Relaxed structures: Y10PN

Biaxial strain was applied to Y10PN in the (001) plane. Positive strain is tensile. Indices refer to the conventional cell of the ordered crystal (P2/m). On the hexagonal axes of the simpler crystal in which P and N aren't told apart, (001) is of the type {0001}. The atoms and the rest of the lattice relaxed, so that the only stress is the imposed one.

Y10PN (P2/m), relaxed in r2SCAN (our DFT code):
{"group": "P2/m", "cell": {"a": 6.409, "b": 3.642, "c": 15.215, "beta": 98.55}, "sites": [["N", "1g", 0.5, 0, 0.5], ["P", "1f", 0, 0.5, 0.5], ["Y", "1a", 0, 0, 0], ["Y", "1e", 0.5, 0.5, 0], ["Y", "2m", 0.2305, 0, 0.6004], ["Y", "2m", 0.3957, 0, 0.1915], ["Y", "2n", 0.1021, 0.5, 0.8053], ["Y", "2n", 0.3239, 0.5, 0.4077]]}

Y10PN (P2/m), relaxed in SG4 (VASP):
{"group": "P2/m", "cell": {"a": 6.299, "b": 3.581, "c": 14.975, "beta": 98.31}, "sites": [["N", "1g", 0.5, 0, 0.5], ["P", "1f", 0, 0.5, 0.5], ["Y", "1a", 0, 0, 0], ["Y", "1e", 0.5, 0.5, 0], ["Y", "2m", 0.2297, 0, 0.6014], ["Y", "2m", 0.395, 0, 0.1905], ["Y", "2n", 0.1034, 0.5, 0.8064], ["Y", "2n", 0.3245, 0.5, 0.4067]]}

Y10PN (P2/m), relaxed in r2SCAN+SOC (our DFT code):
{"group": "P2/m", "cell": {"a": 6.409, "b": 3.643, "c": 15.21, "beta": 98.54}, "sites": [["N", "1g", 0.5, 0, 0.5], ["P", "1f", 0, 0.5, 0.5], ["Y", "1a", 0, 0, 0], ["Y", "1e", 0.5, 0.5, 0], ["Y", "2m", 0.2305, 0, 0.6004], ["Y", "2m", 0.3957, 0, 0.1916], ["Y", "2n", 0.1021, 0.5, 0.8053], ["Y", "2n", 0.324, 0.5, 0.4077]]}

Y10PN (P2/m), relaxed in HISS (our DFT code):
{"group": "P2/m", "cell": {"a": 6.456, "b": 3.662, "c": 15.285, "beta": 99.04}, "sites": [["N", "1g", 0.5, 0, 0.5], ["P", "1f", 0, 0.5, 0.5], ["Y", "1a", 0, 0, 0], ["Y", "1e", 0.5, 0.5, 0], ["Y", "2m", 0.2324, 0, 0.5984], ["Y", "2m", 0.3938, 0, 0.1923], ["Y", "2n", 0.102, 0.5, 0.8029], ["Y", "2n", 0.3226, 0.5, 0.4088]]}

Y10PN (P2/m), relaxed in optB88-vdW (CP2K):
{"group": "P2/m", "cell": {"a": 6.349, "b": 3.608, "c": 15.021, "beta": 98.34}, "sites": [["N", "1g", 0.5, 0, 0.5], ["P", "1f", 0, 0.5, 0.5], ["Y", "1a", 0, 0, 0], ["Y", "1e", 0.5, 0.5, 0], ["Y", "2m", 0.2301, 0, 0.6033], ["Y", "2m", 0.3948, 0, 0.1908], ["Y", "2n", 0.1032, 0.5, 0.8065], ["Y", "2n", 0.3238, 0.5, 0.4054]]}

Y10PN (P2/m), +1% biaxial strain in the (001) plane, relaxed in r2SCAN (our DFT code):
{"group": "P2/m", "cell": {"a": 6.473, "b": 3.679, "c": 15.154, "beta": 98.61}, "sites": [["N", "1g", 0.5, 0, 0.5], ["P", "1f", 0, 0.5, 0.5], ["Y", "1a", 0, 0, 0], ["Y", "1e", 0.5, 0.5, 0], ["Y", "2m", 0.2315, 0, 0.5995], ["Y", "2m", 0.3956, 0, 0.1914], ["Y", "2n", 0.102, 0.5, 0.805], ["Y", "2n", 0.3244, 0.5, 0.4077]]}

Y10PN (P2/m), +1% biaxial strain in the (001) plane, relaxed in PBEsol (our DFT code):
{"group": "P2/m", "cell": {"a": 6.351, "b": 3.61, "c": 14.852, "beta": 98.39}, "sites": [["N", "1g", 0.5, 0, 0.5], ["P", "1f", 0, 0.5, 0.5], ["Y", "1a", 0, 0, 0], ["Y", "1e", 0.5, 0.5, 0], ["Y", "2m", 0.2313, 0, 0.6013], ["Y", "2m", 0.3945, 0, 0.1901], ["Y", "2n", 0.1039, 0.5, 0.8066], ["Y", "2n", 0.325, 0.5, 0.4063]]}

Y10PN (P2/m), +1% biaxial strain in the (001) plane, relaxed in HSE06 (our DFT code):
{"group": "P2/m", "cell": {"a": 6.479, "b": 3.683, "c": 15.164, "beta": 98.56}, "sites": [["N", "1g", 0.5, 0, 0.5], ["P", "1f", 0, 0.5, 0.5], ["Y", "1a", 0, 0, 0], ["Y", "1e", 0.5, 0.5, 0], ["Y", "2m", 0.231, 0, 0.5984], ["Y", "2m", 0.397, 0, 0.1913], ["Y", "2n", 0.0997, 0.5, 0.8049], ["Y", "2n", 0.3248, 0.5, 0.4084]]}

Y10PN (P2/m), +1% biaxial strain in the (001) plane, relaxed in HISS (our DFT code):
{"group": "P2/m", "cell": {"a": 6.518, "b": 3.7, "c": 15.239, "beta": 99.12}, "sites": [["N", "1g", 0.5, 0, 0.5], ["P", "1f", 0, 0.5, 0.5], ["Y", "1a", 0, 0, 0], ["Y", "1e", 0.5, 0.5, 0], ["Y", "2m", 0.2335, 0, 0.5974], ["Y", "2m", 0.3931, 0, 0.1921], ["Y", "2n", 0.1025, 0.5, 0.8023], ["Y", "2n", 0.323, 0.5, 0.4089]]}

Y10PN (P2/m), +2% biaxial strain in the (001) plane, relaxed in r2SCAN (our DFT code):
{"group": "P2/m", "cell": {"a": 6.537, "b": 3.715, "c": 15.091, "beta": 98.67}, "sites": [["N", "1g", 0.5, 0, 0.5], ["P", "1f", 0, 0.5, 0.5], ["Y", "1a", 0, 0, 0], ["Y", "1e", 0.5, 0.5, 0], ["Y", "2m", 0.2326, 0, 0.5986], ["Y", "2m", 0.3954, 0, 0.1913], ["Y", "2n", 0.1019, 0.5, 0.8045], ["Y", "2n", 0.3249, 0.5, 0.4078]]}

Y10PN (P2/m), +2% biaxial strain in the (001) plane, relaxed in PBEsol (our DFT code):
{"group": "P2/m", "cell": {"a": 6.414, "b": 3.645, "c": 14.768, "beta": 98.48}, "sites": [["N", "1g", 0.5, 0, 0.5], ["P", "1f", 0, 0.5, 0.5], ["Y", "1a", 0, 0, 0], ["Y", "1e", 0.5, 0.5, 0], ["Y", "2m", 0.2323, 0, 0.6006], ["Y", "2m", 0.3943, 0, 0.1901], ["Y", "2n", 0.1039, 0.5, 0.806], ["Y", "2n", 0.3255, 0.5, 0.4063]]}

Y10PN (P2/m), +2% biaxial strain in the (001) plane, relaxed in HSE06 (our DFT code):
{"group": "P2/m", "cell": {"a": 6.543, "b": 3.72, "c": 15.112, "beta": 98.66}, "sites": [["N", "1g", 0.5, 0, 0.5], ["P", "1f", 0, 0.5, 0.5], ["Y", "1a", 0, 0, 0], ["Y", "1e", 0.5, 0.5, 0], ["Y", "2m", 0.2322, 0, 0.5975], ["Y", "2m", 0.3964, 0, 0.1911], ["Y", "2n", 0.0998, 0.5, 0.8045], ["Y", "2n", 0.3252, 0.5, 0.4084]]}

Y10PN (P2/m), +2% biaxial strain in the (001) plane, relaxed in HISS (our DFT code):
{"group": "P2/m", "cell": {"a": 6.583, "b": 3.737, "c": 15.19, "beta": 99.24}, "sites": [["N", "1g", 0.5, 0, 0.5], ["P", "1f", 0, 0.5, 0.5], ["Y", "1a", 0, 0, 0], ["Y", "1e", 0.5, 0.5, 0], ["Y", "2m", 0.2348, 0, 0.5964], ["Y", "2m", 0.3924, 0, 0.1918], ["Y", "2n", 0.103, 0.5, 0.8016], ["Y", "2n", 0.3234, 0.5, 0.409]]}

Y10PN (P2/m), +3% biaxial strain in the (001) plane, relaxed in r2SCAN (our DFT code):
{"group": "P2/m", "cell": {"a": 6.601, "b": 3.752, "c": 15.021, "beta": 98.75}, "sites": [["N", "1g", 0.5, 0, 0.5], ["P", "1f", 0, 0.5, 0.5], ["Y", "1a", 0, 0, 0], ["Y", "1e", 0.5, 0.5, 0], ["Y", "2m", 0.2337, 0, 0.5978], ["Y", "2m", 0.3953, 0, 0.1912], ["Y", "2n", 0.1018, 0.5, 0.8038], ["Y", "2n", 0.3255, 0.5, 0.4077]]}

Y10PN (P2/m), +3% biaxial strain in the (001) plane, relaxed in PBEsol (our DFT code):
{"group": "P2/m", "cell": {"a": 6.477, "b": 3.681, "c": 14.675, "beta": 98.59}, "sites": [["N", "1g", 0.5, 0, 0.5], ["P", "1f", 0, 0.5, 0.5], ["Y", "1a", 0, 0, 0], ["Y", "1e", 0.5, 0.5, 0], ["Y", "2m", 0.2335, 0, 0.5999], ["Y", "2m", 0.3941, 0, 0.1901], ["Y", "2n", 0.1039, 0.5, 0.8052], ["Y", "2n", 0.3259, 0.5, 0.4061]]}

Y10PN (P2/m), +3% biaxial strain in the (001) plane, relaxed in SG4 (VASP):
{"group": "P2/m", "cell": {"a": 6.487, "b": 3.689, "c": 14.745, "beta": 98.59}, "sites": [["N", "1g", 0.5, 0, 0.5], ["P", "1f", 0, 0.5, 0.5], ["Y", "1a", 0, 0, 0], ["Y", "1e", 0.5, 0.5, 0], ["Y", "2m", 0.2328, 0, 0.5991], ["Y", "2m", 0.3947, 0, 0.1906], ["Y", "2n", 0.1032, 0.5, 0.8045], ["Y", "2n", 0.3257, 0.5, 0.4067]]}

Y10PN (P2/m), +3% biaxial strain in the (001) plane, relaxed in r2SCAN+SOC (our DFT code):
{"group": "P2/m", "cell": {"a": 6.601, "b": 3.752, "c": 15.023, "beta": 98.75}, "sites": [["N", "1g", 0.5, 0, 0.5], ["P", "1f", 0, 0.5, 0.5], ["Y", "1a", 0, 0, 0], ["Y", "1e", 0.5, 0.5, 0], ["Y", "2m", 0.2337, 0, 0.5978], ["Y", "2m", 0.3955, 0, 0.1911], ["Y", "2n", 0.1017, 0.5, 0.8037], ["Y", "2n", 0.3255, 0.5, 0.4077]]}

Y10PN (P2/m), +3% biaxial strain in the (001) plane, relaxed in HSE06 (our DFT code):
{"group": "P2/m", "cell": {"a": 6.607, "b": 3.756, "c": 15.058, "beta": 98.8}, "sites": [["N", "1g", 0.5, 0, 0.5], ["P", "1f", 0, 0.5, 0.5], ["Y", "1a", 0, 0, 0], ["Y", "1e", 0.5, 0.5, 0], ["Y", "2m", 0.2336, 0, 0.5966], ["Y", "2m", 0.3956, 0, 0.1909], ["Y", "2n", 0.1002, 0.5, 0.804], ["Y", "2n", 0.3255, 0.5, 0.4084]]}

Y10PN (P2/m), +3% biaxial strain in the (001) plane, relaxed in HISS (our DFT code):
{"group": "P2/m", "cell": {"a": 6.647, "b": 3.773, "c": 15.137, "beta": 99.39}, "sites": [["N", "1g", 0.5, 0, 0.5], ["P", "1f", 0, 0.5, 0.5], ["Y", "1a", 0, 0, 0], ["Y", "1e", 0.5, 0.5, 0], ["Y", "2m", 0.2362, 0, 0.5954], ["Y", "2m", 0.3913, 0, 0.1916], ["Y", "2n", 0.1045, 0.5, 0.8005], ["Y", "2n", 0.3239, 0.5, 0.409]]}

Y10PN (P2/m), +3% biaxial strain in the (001) plane, relaxed in optB88-vdW (CP2K):
{"group": "P2/m", "cell": {"a": 6.54, "b": 3.716, "c": 14.752, "beta": 98.64}, "sites": [["N", "1g", 0.5, 0, 0.5], ["P", "1f", 0, 0.5, 0.5], ["Y", "1a", 0, 0, 0], ["Y", "1e", 0.5, 0.5, 0], ["Y", "2m", 0.2339, 0, 0.6011], ["Y", "2m", 0.394, 0, 0.1907], ["Y", "2n", 0.103, 0.5, 0.8048], ["Y", "2n", 0.3251, 0.5, 0.405]]}

Y10PN (P2/m), +3% biaxial strain in the (001) plane, other dimensions held, relaxed in r2SCAN (our DFT code):
{"group": "P2/m", "cell": {"a": 6.601, "b": 3.752, "c": 15.222, "beta": 98.79}, "sites": [["N", "1g", 0.5, 0, 0.5], ["P", "1f", 0, 0.5, 0.5], ["Y", "1a", 0, 0, 0], ["Y", "1e", 0.5, 0.5, 0], ["Y", "2m", 0.2335, 0, 0.5971], ["Y", "2m", 0.3954, 0, 0.1918], ["Y", "2n", 0.1022, 0.5, 0.8042], ["Y", "2n", 0.3252, 0.5, 0.4087]]}

Y10PN (P2/m), +3% biaxial strain in the (001) plane, other dimensions held, relaxed in PBEsol (our DFT code):
{"group": "P2/m", "cell": {"a": 6.477, "b": 3.681, "c": 14.934, "beta": 98.54}, "sites": [["N", "1g", 0.5, 0, 0.5], ["P", "1f", 0, 0.5, 0.5], ["Y", "1a", 0, 0, 0], ["Y", "1e", 0.5, 0.5, 0], ["Y", "2m", 0.2328, 0, 0.5989], ["Y", "2m", 0.3947, 0, 0.1905], ["Y", "2n", 0.1041, 0.5, 0.8061], ["Y", "2n", 0.326, 0.5, 0.4075]]}

Y10PN (P2/m), +3% biaxial strain in the (001) plane, other dimensions held, relaxed in HSE06 (our DFT code):
{"group": "P2/m", "cell": {"a": 6.607, "b": 3.756, "c": 15.225, "beta": 98.74}, "sites": [["N", "1g", 0.5, 0, 0.5], ["P", "1f", 0, 0.5, 0.5], ["Y", "1a", 0, 0, 0], ["Y", "1e", 0.5, 0.5, 0], ["Y", "2m", 0.2332, 0, 0.596], ["Y", "2m", 0.3956, 0, 0.1915], ["Y", "2n", 0.1008, 0.5, 0.8042], ["Y", "2n", 0.3256, 0.5, 0.4092]]}

Y10PN (P2/m), +3% biaxial strain in the (001) plane, other dimensions held, relaxed in HISS (our DFT code):
{"group": "P2/m", "cell": {"a": 6.647, "b": 3.773, "c": 15.298, "beta": 99.22}, "sites": [["N", "1g", 0.5, 0, 0.5], ["P", "1f", 0, 0.5, 0.5], ["Y", "1a", 0, 0, 0], ["Y", "1e", 0.5, 0.5, 0], ["Y", "2m", 0.2354, 0, 0.5949], ["Y", "2m", 0.3919, 0, 0.1923], ["Y", "2n", 0.1042, 0.5, 0.8013], ["Y", "2n", 0.3243, 0.5, 0.4098]]}
